Relaxed structures from a DFT study of B on C's site at the 90° Shockley partial in C (Fd-3m)

They can include metastable forms and reference structures, such as a clean host or a free molecule. Learned potentials proposed many of the starting structures, and made any amorphous part.

The defect in the dipole's cell (BC575, charge -1), relaxed in r2SCAN:
576
Lattice="12.3639 -12.4029 0.0097 13.8274 12.4029 -0.0127 0 0 10.0687" pbc="T T T"
C 12.921 -10.568 0.016
C 14.334 -10.036 0.017
C 9.909 -8.524 0.013
C 14.276 -8.492 0.012
C 11.36 -7.993 0.012
C 15.7 -7.96 0.009
C 6.919 -6.463 0.012
C 11.339 -6.44 0.01
C 15.688 -6.434 0.007
C 8.393 -5.927 0.004
C 12.798 -5.925 0.009
C 12.82 -4.379 0.008
C 17.148 -4.409 0.007
C 14.286 -3.872 0.006
C 18.594 -3.925 0.018
C 5.4 -3.847 0.004
C 9.897 -3.842 0.006
C 18.632 -2.396 0.027
C 22.825 -2.422 0
C 9.961 -2.288 0.008
C 14.357 -2.329 0.004
C 2.358 -1.813 0.016
C 11.479 -1.789 0.007
C 2.193 -0.246 0.033
C 11.631 -0.244 0.017
C 0.704 0.265 0.016
C 4.979 0.318 0.046
C 13.117 0.26 0.003
C 13.254 1.806 0.006
C 22.378 1.764 0.009
C 4.832 1.893 0.007
C 8.998 1.929 0.018
C 19.27 2.223 0.035
C 14.742 2.312 0.002
C 23.811 2.328 0.008
C 10.431 2.376 0.006
C 19.268 3.814 0.012
C 10.487 3.901 0.005
C 14.818 3.858 0.002
C 20.755 4.349 0.004
C 11.934 4.395 0.003
C 16.304 4.363 0.001
C 7.638 5.947 -0.002
C 11.956 5.926 0.003
C 16.319 5.922 0.002
C 9.08 6.436 0.011
C 13.401 6.44 0
C 17.788 6.448 0.005
C 9.076 7.945 0.024
C 13.383 7.982 -0.001
C 17.766 8.012 0
C 10.502 8.462 -0.002
C 14.82 8.506 -0.002
C 14.755 10.053 -0.002
C 11.854 10.542 -0.01
C 20.076 -1.937 0.118
C 8.776 0.447 0.174
C 20.406 -0.46 0.412
C 7.273 0.458 0.843
C 21.897 -0.448 1.091
C 6.946 1.944 1.139
C 7.662 -3.814 1.234
C 7.674 -2.233 1.204
C 9.264 -1.74 1.249
C 18.1 -0.319 1.23
C 15.299 0.241 1.239
C 24.738 0.245 1.248
C 8.327 2.475 1.248
C 5.481 4.459 1.231
C 10.75 -10.587 1.271
C 12.175 -10.052 1.274
C 12.106 -8.505 1.271
C 16.424 -8.469 1.261
C 9.146 -8.027 1.27
C 13.543 -7.981 1.27
C 9.128 -6.45 1.266
C 13.524 -6.439 1.268
C 17.842 -6.439 1.255
C 19.285 -5.956 1.265
C 6.179 -5.939 1.27
C 10.602 -5.926 1.268
C 14.971 -5.924 1.266
C 19.292 -4.457 1.277
C 10.618 -4.365 1.267
C 14.993 -4.39 1.265
C 6.169 -4.347 1.26
C 20.722 -3.97 1.314
C 12.103 -3.86 1.267
C 16.445 -3.893 1.264
C 16.506 -2.355 1.261
C 3.128 -2.32 1.276
C 12.173 -2.313 1.268
C 17.957 -1.88 1.268
C 22.117 -1.945 1.261
C 4.588 -1.76 1.283
C 13.664 -1.807 1.262
C 13.801 -0.263 1.255
C 4.435 -0.199 1.343
C 9.517 -0.19 1.312
C 2.889 0.293 1.304
C 10.975 0.282 1.283
C 19.901 1.698 1.337
C 11.102 1.831 1.269
C 15.45 1.784 1.253
C 2.711 1.856 1.269
C 21.538 2.218 1.271
C 12.566 2.329 1.265
C 16.981 2.275 1.253
C 4.099 2.404 1.259
C 17.033 3.834 1.258
C 21.492 3.817 1.261
C 12.637 3.871 1.263
C 8.347 3.96 1.258
C 18.531 4.337 1.271
C 9.786 4.425 1.262
C 14.104 4.379 1.261
C 9.8 5.936 1.267
C 14.126 5.924 1.26
C 18.533 5.924 1.264
C 11.237 6.44 1.262
C 15.586 6.441 1.259
C 11.224 7.965 1.261
C 15.565 7.995 1.258
C 12.648 8.492 1.257
C 17.019 8.529 1.259
C 12.589 10.033 1.252
C 14.001 10.567 1.255
C 13.852 12.138 1.255
C 20.719 -2.475 1.351
C 19.554 0.156 1.468
C 7.371 -0.158 2.317
C 22.491 0.197 2.443
C 6.205 2.47 2.435
C 12.925 -10.568 2.532
C 14.336 -10.034 2.534
C 9.905 -8.528 2.527
C 14.276 -8.494 2.529
C 11.359 -7.996 2.528
C 15.7 -7.968 2.525
C 6.917 -6.465 2.528
C 11.338 -6.442 2.526
C 15.687 -6.442 2.523
C 8.391 -5.925 2.521
C 12.798 -5.926 2.526
C 17.124 -5.938 2.518
C 12.82 -4.38 2.525
C 17.138 -4.427 2.523
C 8.395 -4.34 2.512
C 18.577 -3.962 2.527
C 14.286 -3.873 2.523
C 5.432 -3.818 2.523
C 9.891 -3.836 2.526
C 18.596 -2.477 2.537
C 22.825 -2.406 2.527
C 9.944 -2.278 2.53
C 14.355 -2.331 2.52
C 5.389 -2.219 2.515
C 2.35 -1.815 2.529
C 11.473 -1.786 2.531
C 15.82 -1.833 2.516
C 7.021 -1.698 2.451
C 15.948 -0.284 2.502
C 24.035 -0.294 2.482
C 2.187 -0.245 2.538
C 11.624 -0.243 2.546
C 17.407 0.188 2.473
C 0.709 0.264 2.522
C 13.122 0.261 2.529
C 17.659 1.739 2.535
C 13.259 1.806 2.522
C 22.338 1.761 2.502
C 4.808 1.942 2.526
C 8.966 1.878 2.517
C 14.751 2.311 2.517
C 23.798 2.32 2.511
C 10.416 2.353 2.524
C 10.478 3.891 2.521
C 14.821 3.858 2.518
C 6.202 3.966 2.472
C 20.755 4.346 2.525
C 11.931 4.388 2.52
C 16.307 4.363 2.518
C 7.632 4.454 2.509
C 11.953 5.923 2.52
C 16.322 5.924 2.517
C 7.639 5.954 2.52
C 9.082 6.436 2.531
C 13.4 6.438 2.518
C 17.797 6.449 2.519
C 9.079 7.94 2.545
C 13.381 7.98 2.516
C 17.777 8.027 2.515
C 10.5 8.467 2.524
C 14.818 8.504 2.515
C 14.751 10.05 2.513
C 11.849 10.546 2.507
C 19.978 -1.948 2.647
C 8.823 0.318 2.553
C 19.254 2.23 2.581
C 19.262 3.813 2.551
C 5.028 0.446 2.698
C 19.65 -0.46 2.942
C 6.52 0.454 3.376
C 18.147 -0.449 3.612
C 21.944 -0.319 3.739
C 6.849 1.933 3.671
C 10.741 -10.589 3.783
C 12.17 -10.054 3.787
C 12.104 -8.507 3.787
C 16.422 -8.464 3.788
C 9.156 -8.011 3.787
C 13.541 -7.983 3.787
C 9.135 -6.444 3.782
C 13.523 -6.441 3.785
C 17.844 -6.438 3.774
C 6.178 -5.94 3.786
C 10.605 -5.923 3.784
C 14.968 -5.928 3.783
C 19.285 -5.949 3.787
C 6.169 -4.351 3.779
C 10.621 -4.365 3.783
C 14.99 -4.397 3.782
C 19.292 -4.447 3.796
C 20.727 -3.959 3.818
C 12.105 -3.86 3.783
C 16.437 -3.903 3.78
C 7.657 -3.815 3.77
C 16.492 -2.378 3.779
C 3.118 -2.329 3.781
C 12.177 -2.315 3.784
C 7.666 -2.23 3.752
C 17.925 -1.931 3.768
C 22.091 -1.895 3.779
C 4.556 -1.762 3.779
C 13.667 -1.807 3.78
C 9.225 -1.74 3.809
C 13.805 -0.262 3.782
C 4.286 -0.191 3.841
C 15.292 0.242 3.768
C 24.731 0.245 3.753
C 2.84 0.287 3.807
C 10.926 0.289 3.817
C 20.125 1.725 3.847
C 11.093 1.832 3.787
C 15.444 1.788 3.778
C 2.707 1.859 3.787
C 12.565 2.327 3.78
C 16.965 2.285 3.779
C 21.584 2.29 3.789
C 4.099 2.419 3.787
C 8.291 2.394 3.759
C 17.028 3.84 3.78
C 21.523 3.847 3.782
C 8.329 3.923 3.767
C 12.637 3.87 3.779
C 18.526 4.348 3.793
C 9.776 4.407 3.779
C 14.104 4.377 3.777
C 5.484 4.455 3.752
C 9.794 5.926 3.784
C 14.126 5.923 3.776
C 18.53 5.927 3.781
C 11.236 6.433 3.778
C 15.586 6.439 3.776
C 11.224 7.958 3.777
C 15.563 7.992 3.773
C 12.648 8.491 3.773
C 17.015 8.524 3.772
C 12.59 10.035 3.769
C 14.003 10.568 3.77
C 13.856 12.137 3.761
C 20.717 -2.455 3.852
C 9.371 -0.194 3.857
C 20.496 0.175 3.987
C 6.428 -0.177 4.831
C 9.908 -8.524 5.047
C 14.275 -8.492 5.047
C 11.36 -7.993 5.046
C 15.7 -7.96 5.043
C 6.918 -6.463 5.046
C 11.338 -6.44 5.044
C 15.688 -6.435 5.042
C 8.393 -5.927 5.038
C 12.798 -5.925 5.043
C 17.129 -5.928 5.036
C 12.819 -4.379 5.042
C 17.148 -4.409 5.041
C 8.4 -4.349 5.028
C 14.286 -3.872 5.041
C 5.4 -3.847 5.038
C 9.897 -3.842 5.04
C 22.824 -2.421 5.034
C 5.341 -2.292 5.028
C 9.961 -2.288 5.042
C 14.357 -2.329 5.039
C 2.358 -1.814 5.05
C 11.479 -1.789 5.041
C 15.829 -1.833 5.032
C 6.796 -1.724 4.962
C 15.997 -0.291 5.002
C 24.084 -0.288 5.014
C 17.553 0.193 4.963
C 22.637 0.191 4.979
C 13.117 0.26 5.037
C 17.699 1.738 5.013
C 13.254 1.806 5.038
C 22.373 1.763 5.04
C 4.832 1.893 5.041
C 14.742 2.312 5.034
C 23.807 2.328 5.036
C 10.431 2.376 5.04
C 6.207 2.451 4.968
C 10.487 3.901 5.039
C 14.818 3.858 5.036
C 6.198 3.956 5.001
C 20.754 4.35 5.041
C 7.631 4.444 5.024
C 11.934 4.395 5.037
C 16.304 4.362 5.039
C 7.638 5.947 5.032
C 11.956 5.926 5.037
C 16.319 5.921 5.036
C 9.08 6.436 5.045
C 13.401 6.44 5.035
C 17.788 6.447 5.037
C 13.383 7.982 5.033
C 17.766 8.011 5.031
C 10.502 8.462 5.032
C 14.82 8.506 5.033
C 14.755 10.053 5.032
C 11.853 10.542 5.024
C 12.921 -10.568 5.05
C 14.333 -10.036 5.052
C 18.594 -3.925 5.052
C 18.632 -2.397 5.061
C 20.076 -1.938 5.147
C 2.193 -0.246 5.067
C 11.631 -0.244 5.051
C 0.704 0.265 5.05
C 4.979 0.317 5.081
C 8.998 1.929 5.052
C 19.27 2.223 5.061
C 19.267 3.814 5.051
C 9.076 7.945 5.058
C 8.776 0.447 5.208
C 20.402 -0.461 5.443
C 7.273 0.458 5.877
C 21.894 -0.448 6.122
C 7.674 -2.232 6.238
C 6.946 1.944 6.173
C 10.746 -10.587 6.304
C 12.172 -10.052 6.307
C 12.105 -8.505 6.305
C 16.424 -8.469 6.296
C 9.143 -8.028 6.305
C 13.542 -7.982 6.304
C 9.128 -6.45 6.3
C 13.524 -6.44 6.302
C 17.842 -6.439 6.289
C 19.285 -5.955 6.3
C 6.179 -5.936 6.304
C 10.601 -5.926 6.302
C 14.97 -5.924 6.3
C 19.291 -4.456 6.311
C 10.618 -4.365 6.301
C 14.993 -4.39 6.299
C 6.169 -4.347 6.294
C 20.722 -3.968 6.348
C 12.103 -3.86 6.302
C 16.445 -3.893 6.298
C 7.662 -3.813 6.268
C 16.506 -2.356 6.295
C 3.128 -2.32 6.309
C 12.173 -2.313 6.302
C 17.957 -1.878 6.303
C 22.116 -1.944 6.294
C 4.588 -1.761 6.317
C 13.663 -1.808 6.297
C 9.264 -1.739 6.284
C 13.8 -0.263 6.289
C 18.101 -0.317 6.268
C 9.517 -0.19 6.346
C 15.295 0.24 6.273
C 24.735 0.245 6.282
C 2.889 0.293 6.338
C 10.975 0.282 6.317
C 19.932 1.694 6.334
C 11.103 1.832 6.303
C 15.446 1.785 6.283
C 2.711 1.856 6.303
C 21.53 2.21 6.295
C 12.567 2.329 6.299
C 16.969 2.269 6.293
C 4.099 2.404 6.294
C 8.327 2.475 6.283
C 17.034 3.833 6.296
C 21.489 3.817 6.297
C 12.638 3.871 6.296
C 8.347 3.96 6.292
C 18.532 4.35 6.312
C 9.786 4.425 6.297
C 14.104 4.378 6.295
C 5.481 4.459 6.265
C 9.8 5.936 6.302
C 14.126 5.924 6.294
C 18.53 5.928 6.293
C 11.237 6.44 6.296
C 15.586 6.441 6.294
C 11.224 7.966 6.295
C 15.565 7.994 6.292
C 12.648 8.492 6.291
C 17.019 8.529 6.292
C 12.589 10.033 6.286
C 14 10.567 6.289
C 13.85 12.138 6.289
C 20.718 -2.473 6.385
C 4.434 -0.199 6.378
C 19.558 0.163 6.497
C 7.371 -0.158 7.351
C 8.397 -4.337 7.546
C 5.389 -2.22 7.549
C 7.021 -1.698 7.485
C 15.943 -0.291 7.535
C 24.032 -0.294 7.516
C 17.392 0.186 7.506
C 22.486 0.197 7.479
C 22.332 1.759 7.537
C 23.793 2.318 7.544
C 6.205 2.47 7.47
C 6.202 3.966 7.507
C 7.632 4.455 7.543
C 17.777 8.027 7.549
C 14.818 8.504 7.549
C 14.751 10.05 7.547
C 11.849 10.546 7.542
C 12.923 -10.568 7.566
C 14.335 -10.034 7.568
C 9.902 -8.529 7.561
C 14.275 -8.494 7.563
C 11.357 -7.996 7.562
C 15.699 -7.968 7.559
C 6.924 -6.46 7.562
C 11.337 -6.443 7.56
C 15.687 -6.442 7.558
C 8.392 -5.92 7.555
C 12.797 -5.926 7.56
C 17.123 -5.938 7.552
C 12.819 -4.381 7.559
C 17.138 -4.427 7.557
C 18.577 -3.961 7.562
C 14.284 -3.874 7.557
C 5.432 -3.818 7.558
C 9.892 -3.835 7.56
C 18.597 -2.475 7.571
C 22.824 -2.406 7.561
C 9.945 -2.277 7.565
C 14.354 -2.333 7.554
C 2.35 -1.816 7.563
C 11.473 -1.785 7.566
C 15.816 -1.836 7.55
C 2.187 -0.246 7.572
C 11.625 -0.243 7.58
C 0.708 0.264 7.556
C 8.823 0.318 7.588
C 13.122 0.261 7.564
C 17.632 1.72 7.567
C 13.258 1.806 7.557
C 4.807 1.942 7.56
C 8.967 1.878 7.551
B 19.249 2.225 7.625
C 14.748 2.311 7.551
C 10.417 2.354 7.558
C 19.262 3.85 7.586
C 10.479 3.891 7.556
C 14.82 3.858 7.552
C 11.931 4.388 7.555
C 16.307 4.363 7.552
C 20.749 4.358 7.56
C 11.953 5.922 7.554
C 16.322 5.925 7.551
C 7.639 5.954 7.555
C 9.082 6.437 7.565
C 13.4 6.438 7.552
C 17.796 6.452 7.554
C 9.079 7.942 7.579
C 13.381 7.98 7.55
C 10.5 8.468 7.559
C 19.977 -1.943 7.682
C 5.028 0.446 7.732
C 19.652 -0.454 7.981
C 6.52 0.454 8.41
C 18.145 -0.446 8.643
C 6.849 1.933 8.705
C 10.739 -10.59 8.817
C 12.169 -10.054 8.822
C 12.103 -8.507 8.821
C 16.422 -8.464 8.822
C 9.154 -8.011 8.821
C 13.541 -7.983 8.821
C 9.135 -6.443 8.816
C 13.523 -6.442 8.819
C 17.844 -6.438 8.809
C 6.178 -5.937 8.821
C 10.604 -5.923 8.818
C 14.968 -5.928 8.817
C 19.285 -5.949 8.822
C 10.621 -4.365 8.817
C 14.989 -4.397 8.817
C 19.292 -4.446 8.831
C 6.169 -4.35 8.814
C 12.105 -3.86 8.817
C 16.437 -3.903 8.815
C 7.658 -3.814 8.804
C 16.491 -2.378 8.813
C 3.118 -2.329 8.816
C 12.177 -2.315 8.818
C 7.666 -2.229 8.786
C 17.925 -1.929 8.802
C 22.092 -1.895 8.815
C 4.556 -1.762 8.813
C 13.666 -1.808 8.814
C 9.226 -1.74 8.843
C 13.804 -0.262 8.817
C 21.945 -0.322 8.778
C 15.289 0.241 8.802
C 24.73 0.245 8.788
C 2.839 0.287 8.841
C 11.094 1.832 8.822
C 15.439 1.789 8.817
C 2.706 1.859 8.821
C 12.566 2.327 8.815
C 16.952 2.279 8.807
C 21.586 2.284 8.837
C 4.099 2.419 8.821
C 8.291 2.394 8.793
C 17.028 3.84 8.812
C 21.521 3.846 8.815
C 8.329 3.923 8.801
C 12.637 3.87 8.813
C 9.776 4.407 8.813
C 14.104 4.377 8.811
C 18.526 4.362 8.823
C 5.484 4.455 8.786
C 9.794 5.926 8.818
C 14.126 5.923 8.811
C 18.527 5.933 8.822
C 11.236 6.433 8.812
C 15.586 6.439 8.81
C 11.224 7.959 8.811
C 15.563 7.991 8.808
C 12.648 8.491 8.808
C 17.015 8.524 8.807
C 12.59 10.035 8.803
C 14.003 10.567 8.804
C 13.856 12.137 8.795
C 20.726 -3.958 8.854
C 20.717 -2.452 8.887
C 4.286 -0.192 8.875
C 9.371 -0.194 8.892
C 10.926 0.289 8.852
C 20.153 1.704 8.914
C 20.502 0.173 9.038
C 6.428 -0.177 9.865
C 6.796 -1.724 9.997
C 15.997 -0.29 10.035
C 24.085 -0.289 10.049
C 17.553 0.194 9.994
C 22.64 0.19 10.016
C 17.698 1.739 10.041
C 6.207 2.451 10.002
C 6.198 3.956 10.035
C 17.129 -5.928 10.07
C 8.4 -4.349 10.062
C 5.341 -2.291 10.063
C 15.829 -1.833 10.066
C 7.631 4.444 10.058
